Relaxed structures: Fm-3m TaN(100) on Pnma Mg2SiO4(100)

6 cells of TaN(100) on 2 of Mg2SiO4(100), with [011] along [010]; the film is strained by +1.8% and −4.3% in the plane and +0.9% along its normal. The learned potential PET-MAD placed the film on the substrate, for up to three pairs of terminations. DFT then relaxed up to 6 Å on each side of the interface, with the rest of the substrate held and the rest of the film rigid, and the same atoms of each slab alone.

The interface (32 Mg, 36 N, 64 O, 16 Si and 36 Ta atoms), relaxed in r2SCAN+rVV10:
184
Lattice="0 5.9408 0 -9.4787 0 0 0 0 46.08" pbc="T T F"
Mg -7.301 4.458 6.771
Mg -2.562 4.458 6.771
O -8.155 0.153 6.984
O -3.416 0.153 6.984
O -8.153 2.82 6.987
O -3.414 2.82 6.987
Si -7.503 1.486 7.659
Si -2.764 1.486 7.659
O -5.915 1.486 7.817
O -1.175 1.486 7.817
O -6.012 4.456 8.163
O -1.272 4.456 8.163
Mg -4.775 0.046 8.647
Mg -0.036 0.046 8.647
Mg -4.774 2.926 8.647
Mg -0.035 2.926 8.647
O -8.211 1.485 9.178
O -3.471 1.485 9.178
O -8.364 4.456 9.562
O -3.624 4.456 9.562
Si -6.756 4.456 9.668
Si -2.016 4.456 9.668
O -6.049 3.16 10.352
O -1.31 3.16 10.352
O -6.048 5.751 10.355
O -1.308 5.751 10.355
Mg -7.089 1.485 10.897
Mg -2.35 1.485 10.897
Mg -9.43 4.456 11.467
Mg -4.69 4.456 11.467
O -8.416 0.187 12.074
O -3.677 0.187 12.074
O -8.416 2.784 12.074
O -3.677 2.784 12.074
Si -9.132 1.485 12.776
O -6.008 1.485 12.801
Si -4.392 1.485 12.776
O -1.268 1.485 12.801
O -5.793 4.456 13.179
O -1.053 4.456 13.179
Mg -7.109 0 13.728
Mg -2.37 0 13.728
Mg -7.109 2.97 13.728
Mg -2.37 2.97 13.728
O -8.425 1.485 14.277
O -3.686 1.485 14.277
O -8.21 4.456 14.654
Si -5.087 4.456 14.679
O -3.471 4.456 14.654
Si -0.347 4.456 14.679
O -5.802 3.157 15.382
O -1.063 3.157 15.382
O -5.802 5.754 15.382
O -1.063 5.754 15.382
Mg -4.78 1.485 15.99
Mg -0.041 1.485 15.99
Mg -7.15 4.456 16.524
Mg -2.41 4.456 16.524
O -8.172 0.187 17.131
O -3.432 0.187 17.131
O -8.172 2.784 17.131
O -3.432 2.784 17.131
Si -7.456 1.485 17.834
Si -2.717 1.485 17.834
O -5.841 1.485 17.859
O -1.101 1.485 17.859
O -6.056 4.456 18.236
O -1.316 4.456 18.236
Mg -4.739 0 18.786
Mg 0 0 18.786
Mg -4.739 2.97 18.786
Mg 0 2.97 18.786
O -8.162 1.485 19.335
O -3.423 1.485 19.335
O -8.377 4.456 19.712
Si -6.762 4.456 19.737
O -3.638 4.456 19.712
Si -2.022 4.456 19.737
O -6.046 3.157 20.44
O -1.307 3.157 20.44
O -6.046 5.754 20.44
O -1.307 5.754 20.44
Mg -2.324 1.485 21.003
Mg -7.058 1.484 21.064
Mg -9.417 4.457 21.618
Mg -4.754 4.457 21.631
O -3.716 0.191 22.086
O -3.715 2.783 22.085
O -8.373 0.18 22.208
O -8.377 2.789 22.21
Si -4.395 1.488 22.803
Si -9.098 1.482 22.86
O -1.23 1.487 22.873
O -5.995 1.486 23.026
O -1.018 4.468 23.359
O -5.883 4.446 23.513
Mg -2.367 3.019 23.725
Mg -2.368 5.904 23.729
Mg -7.167 3.007 24.002
Mg -7.153 5.905 24.023
O -3.542 1.49 24.217
O -8.445 1.483 24.404
O -3.469 4.462 24.5
O -8.348 4.454 24.899
Si -4.99 4.453 24.928
Si -0.487 4.458 24.953
O -1.252 3.12 25.531
O -1.242 5.795 25.56
O -5.487 3.11 25.73
O -5.512 5.801 25.702
Mg -4.447 1.475 25.816
Mg -0.282 1.496 25.822
N -6.805 1.465 27.72
N -3.631 1.477 27.681
N -3.664 4.485 27.741
N -0.408 1.515 27.845
N -6.845 4.455 27.787
N -0.337 4.417 27.88
Ta -5.279 3.021 28.044
Ta -2.029 3.075 28.048
Ta -5.309 5.879 28.045
Ta -1.966 5.871 28.035
Ta -8.251 2.97 28.189
Ta -8.305 5.914 28.198
Ta -3.661 1.536 29.947
Ta -3.644 4.402 30.001
Ta -0.517 1.368 30.08
Ta -6.743 1.522 30.07
Ta -6.747 4.418 30.097
Ta -0.522 4.57 30.111
N -8.291 0.004 30.323
N -2.19 0.009 30.285
N -8.448 2.967 30.276
N -2.001 2.96 30.253
N -5.175 5.939 30.277
N -5.185 2.972 30.35
N -3.588 1.491 32.219
N -3.581 4.45 32.249
N -6.729 1.49 32.274
N -0.43 1.479 32.281
N -6.727 4.452 32.289
N -0.435 4.461 32.301
Ta -8.302 0.002 32.584
Ta -5.137 0.003 32.582
Ta -2.021 0.008 32.586
Ta -8.315 2.967 32.575
Ta -5.137 2.966 32.6
Ta -2.002 2.965 32.579
Ta -7.141 1.484 34.557
Ta -3.981 1.484 34.557
Ta -0.822 1.484 34.557
Ta -7.141 4.454 34.557
Ta -3.981 4.454 34.557
Ta -0.822 4.454 34.557
N -8.726 0 34.781
N -5.567 0 34.781
N -2.407 0 34.781
N -8.726 2.971 34.781
N -5.567 2.971 34.781
N -2.407 2.971 34.781
N -7.091 1.484 36.784
N -3.931 1.484 36.784
N -0.772 1.484 36.784
N -7.091 4.455 36.784
N -3.931 4.455 36.784
N -0.772 4.455 36.784
Ta -8.675 2.968 37.04
Ta -5.515 2.968 37.04
Ta -2.356 2.968 37.04
Ta -8.675 5.938 37.04
Ta -5.515 5.938 37.04
Ta -2.356 5.938 37.04
Ta -7.155 1.479 38.974
Ta -3.995 1.479 38.974
Ta -0.836 1.479 38.974
Ta -7.155 4.449 38.974
Ta -3.995 4.449 38.974
Ta -0.836 4.449 38.974
N -8.733 2.966 39.34
N -5.573 2.966 39.34
N -2.414 2.966 39.34
N -8.733 5.937 39.34
N -5.573 5.937 39.34
N -2.414 5.937 39.34

The slab of Pnma Mg2SiO4(100) alone (32 Mg, 64 O and 16 Si atoms), relaxed in r2SCAN+rVV10:
112
Lattice="0 5.9408 0 -9.4787 0 0 0 0 32" pbc="T T F"
Mg -7.301 4.458 6.515
Mg -2.562 4.458 6.515
O -8.155 0.153 6.729
O -3.416 0.153 6.729
O -8.153 2.82 6.731
O -3.414 2.82 6.731
Si -7.503 1.486 7.403
Si -2.764 1.486 7.403
O -5.915 1.486 7.562
O -1.175 1.486 7.562
O -6.012 4.456 7.907
O -1.272 4.456 7.907
Mg -4.775 0.046 8.392
Mg -0.036 0.046 8.392
Mg -4.774 2.926 8.392
Mg -0.035 2.926 8.392
O -8.211 1.485 8.923
O -3.471 1.485 8.923
O -8.364 4.456 9.307
O -3.624 4.456 9.307
Si -6.756 4.456 9.412
Si -2.016 4.456 9.412
O -6.049 3.16 10.097
O -1.31 3.16 10.097
O -6.048 5.751 10.099
O -1.308 5.751 10.099
Mg -7.089 1.485 10.642
Mg -2.35 1.485 10.642
Mg -9.43 4.456 11.212
Mg -4.69 4.456 11.212
O -8.416 0.187 11.818
O -3.677 0.187 11.818
O -8.416 2.784 11.818
O -3.677 2.784 11.818
Si -9.132 1.485 12.521
O -6.008 1.485 12.546
Si -4.392 1.485 12.521
O -1.268 1.485 12.546
O -5.793 4.456 12.923
O -1.053 4.456 12.923
Mg -7.109 0 13.472
Mg -2.37 0 13.472
Mg -7.109 2.97 13.472
Mg -2.37 2.97 13.472
O -8.425 1.485 14.021
O -3.686 1.485 14.021
O -8.21 4.456 14.399
Si -5.087 4.456 14.424
O -3.471 4.456 14.399
Si -0.347 4.456 14.424
O -5.802 3.157 15.127
O -1.063 3.157 15.127
O -5.802 5.754 15.127
O -1.063 5.754 15.127
Mg -4.78 1.485 15.734
Mg -0.041 1.485 15.734
Mg -7.15 4.456 16.268
Mg -2.41 4.456 16.268
O -8.172 0.187 16.876
O -3.432 0.187 16.876
O -8.172 2.784 16.876
O -3.432 2.784 16.876
Si -7.456 1.485 17.579
O -5.841 1.485 17.604
Si -2.717 1.485 17.579
O -1.101 1.485 17.604
O -6.056 4.456 17.981
O -1.316 4.456 17.981
Mg -4.739 0 18.53
Mg 0 0 18.53
Mg -4.739 2.97 18.53
Mg 0 2.97 18.53
O -8.162 1.485 19.079
O -3.423 1.485 19.079
O -8.377 4.456 19.456
Si -6.762 4.456 19.481
O -3.638 4.456 19.456
Si -2.022 4.456 19.481
O -6.046 3.157 20.184
O -1.307 3.157 20.184
O -6.046 5.754 20.184
O -1.307 5.754 20.184
Mg -7.06 1.485 20.785
Mg -2.321 1.485 20.785
Mg -9.46 4.455 21.358
Mg -4.721 4.455 21.358
O -8.415 0.187 21.91
O -3.675 0.187 21.911
O -8.415 2.783 21.91
O -3.675 2.783 21.91
Si -9.119 1.485 22.593
Si -4.38 1.485 22.593
O -5.988 1.485 22.704
O -1.249 1.485 22.704
O -5.842 4.456 23.088
O -1.103 4.455 23.089
Mg -7.145 3.019 23.616
Mg -2.406 3.019 23.616
Mg -7.145 5.892 23.616
Mg -2.406 5.892 23.616
O -8.375 1.486 24.1
O -3.636 1.485 24.1
O -8.286 4.455 24.454
O -3.546 4.456 24.454
Si -5.137 4.455 24.608
Si -0.397 4.456 24.608
O -5.79 3.125 25.287
O -1.05 3.125 25.286
O -5.79 5.787 25.286
O -1.051 5.787 25.286
Mg -4.944 1.485 25.465
Mg -0.204 1.486 25.464

The strained slab of Fm-3m TaN(100) alone (36 N and 36 Ta atoms), relaxed in r2SCAN+rVV10:
72
Lattice="0 5.9408 0 -9.4787 0 0 0 0 25.6" pbc="T T F"
N -6.408 1.491 6.906
N -6.408 4.469 6.907
N -3.259 1.48 6.988
N -0.085 1.519 7.046
N -0.085 4.441 7.046
N -3.259 4.479 6.989
Ta -4.86 0.009 7.347
Ta -7.967 0.01 7.378
Ta -1.664 0.009 7.407
Ta -7.936 2.98 7.366
Ta -4.852 2.978 7.363
Ta -1.716 2.979 7.401
Ta -0.123 1.38 9.348
Ta -6.432 1.508 9.29
Ta -3.279 1.592 9.327
Ta -3.279 4.37 9.328
Ta -6.433 4.453 9.288
Ta -0.124 4.583 9.348
N -4.815 0.01 9.47
N -8.073 2.981 9.489
N -1.573 2.981 9.543
N -7.938 0.01 9.561
N -1.82 0.011 9.558
N -4.909 2.981 9.564
N -6.381 1.497 11.496
N -3.231 1.503 11.524
N -0.054 1.489 11.541
N -6.381 4.465 11.494
N -3.231 4.46 11.524
N -0.053 4.473 11.541
Ta -4.793 0.011 11.844
Ta -1.646 0.01 11.849
Ta -7.945 2.982 11.843
Ta -1.623 2.98 11.844
Ta -7.932 0.009 11.855
Ta -4.801 2.982 11.857
Ta -6.78 1.496 13.818
Ta -3.62 1.496 13.818
Ta -0.461 1.496 13.818
Ta -6.78 4.466 13.818
Ta -3.62 4.466 13.818
Ta -0.461 4.466 13.818
N -8.365 0.012 14.042
N -5.205 0.012 14.042
N -2.046 0.012 14.042
N -8.365 2.983 14.042
N -5.205 2.983 14.042
N -2.046 2.983 14.042
N -6.729 1.496 16.045
N -3.57 1.496 16.045
N -0.41 1.496 16.045
N -6.729 4.467 16.045
N -3.57 4.467 16.045
N -0.41 4.467 16.045
Ta -8.314 0.009 16.3
Ta -5.154 0.009 16.3
Ta -1.995 0.009 16.3
Ta -8.314 2.98 16.3
Ta -5.154 2.98 16.3
Ta -1.995 2.98 16.3
Ta -6.793 1.491 18.235
Ta -3.634 1.491 18.235
Ta -0.474 1.491 18.235
Ta -6.793 4.461 18.235
Ta -3.634 4.461 18.235
Ta -0.474 4.461 18.235
N -8.372 0.008 18.601
N -5.212 0.008 18.601
N -2.052 0.008 18.601
N -8.372 2.978 18.601
N -5.212 2.978 18.601
N -2.052 2.978 18.601
